Relaxed surfaces of Mg4Cd4O3F12 (R3m)

Miller indices refer to the conventional cell with roughly a = 7.3 Å, c = 17.8 Å. A slab's termination, or an adsorbate's site, needn't be the most stable one. Unless it was free, the lattice is the bulk crystal's, which may come from another functional.

A (0001) slab (16 Cd, 48 F, 16 Mg and 12 O atoms), relaxed in r2SCAN+rVV10 with the first 40 atoms held:
92
Lattice="7.2311 0 0 0 12.5247 0 0 0 26.3444" pbc="T T F"
O 0 0 11.413
O 3.616 6.262 11.413
O 0 4.175 11.63
O 3.616 10.437 11.63
Mg 3.616 2.087 12.018
Mg 0 8.35 12.018
Cd 0 2.034 12.111
Cd 1.854 5.245 12.111
Cd 5.377 5.245 12.111
Cd 3.616 8.297 12.111
Cd 1.762 11.508 12.111
Cd 5.469 11.508 12.111
F 2.168 1.252 13.077
F 5.063 1.252 13.077
F 3.616 3.759 13.077
F 1.448 7.514 13.077
F 5.783 7.514 13.077
F 0 10.022 13.077
O 0 4.175 13.172
O 3.616 10.437 13.172
F 0 1.647 14.545
F 2.189 5.439 14.545
F 5.042 5.439 14.545
F 3.616 7.91 14.545
F 1.427 11.701 14.545
F 5.805 11.701 14.545
Mg 1.808 1.044 15.035
Mg 5.424 1.044 15.035
Mg 3.616 4.175 15.035
Mg 1.808 7.306 15.035
Mg 5.423 7.306 15.035
Mg 0 10.438 15.035
Cd 0 4.175 15.267
Cd 3.616 10.437 15.267
F 3.616 0.349 15.407
F 2.11 2.957 15.407
F 5.121 2.957 15.407
F 0 6.611 15.407
F 1.506 9.219 15.407
F 5.725 9.219 15.407
O 0 12.448 7.175
F 1.524 7.439 8.535
F 5.708 7.439 8.535
F 3.616 3.92 8.587
F 0 9.723 8.603
F 2.268 1.33 8.695
F 4.963 1.33 8.695
Mg 3.616 0.036 9.119
Mg 1.869 3.127 9.117
Mg 5.362 3.127 9.117
Mg 0 6.344 9.09
Mg 1.772 9.327 9.096
Mg 5.459 9.327 9.096
Cd 0 0.02 9.183
F 0 2.671 9.188
F 1.44 5.033 9.185
F 5.791 5.033 9.185
Cd 3.616 6.248 9.218
F 3.616 8.674 9.179
F 2.242 11.187 9.212
F 4.989 11.187 9.212
F 0 6.73 10.945
F 3.616 0.44 11.004
F 2.227 2.967 10.984
F 5.004 2.967 10.984
F 1.442 9.101 10.965
F 5.79 9.101 10.965
F 2.219 6.989 16.898
F 5.012 6.989 16.898
F 0 11.015 16.872
F 1.489 0.94 16.968
F 5.742 0.94 16.968
F 3.616 4.448 16.983
O 0 4.273 17.325
O 3.616 10.325 17.349
Mg 0 0.042 18.115
Cd 1.725 3.216 18.063
Cd 5.507 3.216 18.063
Mg 3.616 6.216 18.138
Cd 0 6.309 18.069
Cd 1.825 9.326 18.087
Cd 5.406 9.326 18.087
Cd 3.616 12.345 18.106
O 0 8.368 18.452
O 3.616 2.047 18.652
F 0 1.905 18.924
F 1.614 11.695 18.925
F 5.617 11.695 18.925
F 2.067 5.263 18.964
F 5.164 5.263 18.964
F 3.616 8.018 18.957
O 3.616 2.032 19.996

A (11-20) slab (12 Cd, 36 F, 12 Mg and 9 O atoms), relaxed in r2SCAN+rVV10 with the first 29 atoms held:
69
Lattice="7.2949 0 0 0.1271 10.2708 0 0 0 25.9467" pbc="T T F"
F 6.955 6.339 10.864
Cd 5.562 2.577 11.119
Mg 1.845 2.56 11.165
Cd 1.978 7.712 11.212
Mg 5.556 7.696 11.166
F 3.244 1.204 11.467
F 0.358 1.269 11.526
F 4.085 8.946 11.547
F 6.975 8.974 11.574
F 5.461 0.691 12.973
O 4.555 3.179 12.973
F 1.751 3.343 12.973
O 5.82 4.061 12.973
Cd 3.725 5.21 12.973
Cd 0.242 5.26 12.973
O 1.988 6.478 12.973
F 5.499 6.92 12.973
F 1.92 9.483 12.973
Mg 7.389 10.248 12.973
Mg 3.764 10.263 12.973
F 0.358 1.269 14.421
F 4.085 8.946 14.4
F 6.975 8.974 14.373
F 3.244 1.204 14.479
Cd 1.978 7.712 14.735
Mg 1.845 2.56 14.781
Cd 5.562 2.577 14.827
Mg 5.556 7.696 14.781
F 6.955 6.339 15.083
F 7.275 1.865 7.064
F 3.374 1.5 7.216
Mg 1.763 2.608 7.608
Cd 5.299 2.62 7.668
F 3.379 3.959 7.803
F 0.668 4.185 7.864
O 1.245 8.94 8.529
F 5.56 4.608 9.066
F 1.736 1.829 9.341
Cd 7.176 10.259 9.314
Cd 3.712 0.056 9.394
O 5.426 1.359 9.412
Mg 3.649 5.117 9.354
Mg 0.153 5.161 9.393
F 5.465 8.581 9.38
F 1.917 5.935 9.505
O 2.256 8.989 9.587
F 3.32 3.768 10.66
F 0.348 3.811 10.768
F 4.164 6.315 10.798
F 4.164 6.315 15.148
F 0.348 3.811 15.179
F 3.32 3.768 15.287
F 1.917 5.935 16.442
O 2.256 8.989 16.36
O 5.426 1.359 16.534
Cd 3.712 0.056 16.553
F 1.736 1.829 16.606
Mg 3.649 5.117 16.593
Mg 0.153 5.161 16.554
F 5.465 8.581 16.567
Cd 7.176 10.259 16.633
F 5.56 4.608 16.88
O 1.245 8.94 17.417
F 3.379 3.959 18.143
F 0.668 4.185 18.082
Mg 1.763 2.608 18.339
Cd 5.299 2.62 18.279
F 3.374 1.5 18.731
F 7.275 1.865 18.883

A (0001) slab (8 Cd, 24 F, 8 Mg and 6 O atoms), relaxed in r2SCAN+rVV10 with the first 19 atoms held:
46
Lattice="7.2311 0 0 -3.6156 6.2624 0 0 0 24.9718" pbc="T T F"
O 3.616 2.087 10.257
Mg 0 0 10.645
Cd -1.762 3.158 10.739
Cd 1.762 3.158 10.739
Cd 0 6.209 10.739
F 0 1.672 11.705
F -2.168 5.426 11.705
F 2.168 5.426 11.705
O 3.616 2.087 11.8
F -1.427 3.351 13.172
F 1.427 3.351 13.172
F 0 5.822 13.172
Mg 0 2.088 13.663
Mg -1.808 5.218 13.663
Mg 1.808 5.218 13.663
Cd 3.616 2.087 13.894
F 1.506 0.869 14.034
F 5.725 0.869 14.034
F 3.616 4.523 14.034
F 0 1.651 7.112
F -2.186 5.437 7.112
F 2.186 5.437 7.112
F 3.616 0.456 7.629
F 2.203 2.903 7.629
F 5.028 2.903 7.629
Mg 1.751 1.011 7.679
Mg 5.48 1.011 7.679
Mg 3.616 4.241 7.679
Cd 0 4.175 7.755
F 1.399 0.808 9.534
F 5.832 0.808 9.534
F 3.616 4.647 9.534
O 0 4.175 9.917
F 0 2.557 15.536
F -1.401 4.984 15.536
F 1.401 4.984 15.536
O 3.616 2.087 15.96
O 0 0 16.565
Mg 0 4.175 16.727
Cd 1.882 1.086 16.765
Cd 5.35 1.086 16.765
Cd 3.616 4.09 16.765
F -1.594 3.255 17.573
F 1.594 3.255 17.573
F 0 6.015 17.573
O 0 0 18.048

A (20-25) slab (20 Cd, 60 F, 20 Mg and 15 O atoms), relaxed in r2SCAN+rVV10 with the first 46 atoms held:
115
Lattice="7.2311 0 0 -3.6156 15.8771 0 0 0 26.1777" pbc="T T F"
F 2.189 5.551 10.853
F 5.042 5.551 10.853
F 0 11.43 10.983
F 1.4 0.397 11.292
F 5.832 0.397 11.292
Mg 0 1.733 11.386
Cd 3.616 1.839 11.407
O 3.616 11.228 11.358
F 1.448 3.081 11.452
F 5.783 3.081 11.452
Cd -1.762 9.725 11.467
Cd 1.762 9.725 11.467
F 3.616 7.871 11.825
O 0 8.53 11.775
F -1.506 13.712 11.909
F 1.506 13.712 11.909
F 0 5.43 12.303
Mg 1.808 4.694 12.583
Mg 5.423 4.694 12.583
Mg 0 12.632 12.583
O 3.616 0.069 12.704
F 3.616 3.927 12.715
Cd 3.616 12.806 12.735
F -1.427 11.432 13.213
F 1.427 11.432 13.213
F 0 1.433 13.342
O 3.616 1.231 13.718
F 2.216 6.277 13.652
F 5.015 6.277 13.652
Mg 3.616 7.613 13.745
Cd 0 7.719 13.767
F 2.168 8.962 13.812
F 5.063 8.962 13.812
Cd -1.854 15.605 13.827
Cd 1.854 15.605 13.827
O 3.616 14.41 14.134
F 0 13.751 14.184
F 1.506 3.716 14.269
F 5.725 3.716 14.269
F 3.616 11.31 14.663
Mg 0 2.635 14.943
Mg -1.808 10.574 14.942
Mg 1.808 10.574 14.942
Cd 3.616 2.809 15.095
O 0 5.949 15.063
F 0 9.807 15.075
F 1.695 2.1 7.174
F 0.534 10.704 7.327
F 3.483 9.025 7.405
F 5.603 0.747 7.551
Mg 0.191 1.17 7.885
O -0.576 4.806 7.948
F -0.122 8.222 7.908
Mg 1.6 9.169 7.971
Cd 3.448 0.952 8.053
Mg -1.922 8.958 8.093
F -2.156 15.747 8.454
F 3.546 5.44 8.643
O 0.317 5.257 8.931
Mg -0.001 11.655 9.001
F -1.31 13.179 9.048
F 1.462 13.087 9.064
Cd 1.93 3.908 9.176
Cd 5.217 3.966 9.237
O -1.701 10.496 9.164
F -0.032 2.224 9.417
O 3.597 2.59 9.414
F 1.865 10.485 9.352
Cd 3.869 11.84 9.359
F 5.085 7.711 9.521
F 2.031 7.878 9.506
F 0.097 15.448 9.821
F 3.629 14.133 10.079
Mg 3.541 6.753 10.168
Mg -1.746 14.68 10.193
Cd -0.023 6.932 10.317
Mg 1.78 14.569 10.27
F 1.417 1.368 15.608
F 5.785 1.414 15.614
F 3.676 7.326 15.718
Cd 5.37 5.68 16.045
O 0.688 6.868 15.991
F -1.479 12.156 16.032
F 1.481 14.782 16.048
F 1.584 12.169 16.11
Cd 3.627 13.634 16.119
F -1.468 14.774 16.089
Mg 0.017 13.467 16.246
O 3.818 4.376 16.527
F 0.115 3.681 16.639
F -2.178 9.622 16.58
F 2.205 9.597 16.608
Cd 2.054 5.467 16.75
F 3.581 1.678 17.007
Mg 5.286 0.402 17.327
Mg 1.958 0.405 17.363
Mg 3.689 8.447 17.38
F 3.586 15.548 17.414
Cd 0.126 8.282 17.539
F 5.325 7.25 17.717
F 2.233 7.347 18.092
F -0.012 12.691 18.093
O 4.061 12.746 18.112
F 0.035 15.454 18.114
Cd -1.65 11.119 18.286
Cd 1.671 11.104 18.374
F 5.778 1.876 18.501
Mg 0.154 3.142 18.494
Cd 4.035 3.388 18.458
F 1.37 1.684 18.648
F 1.906 4.209 18.686
O -0.001 9.92 18.776
F 3.669 9.948 18.754
O 2.999 12.761 18.906
F 5.939 4.344 18.987
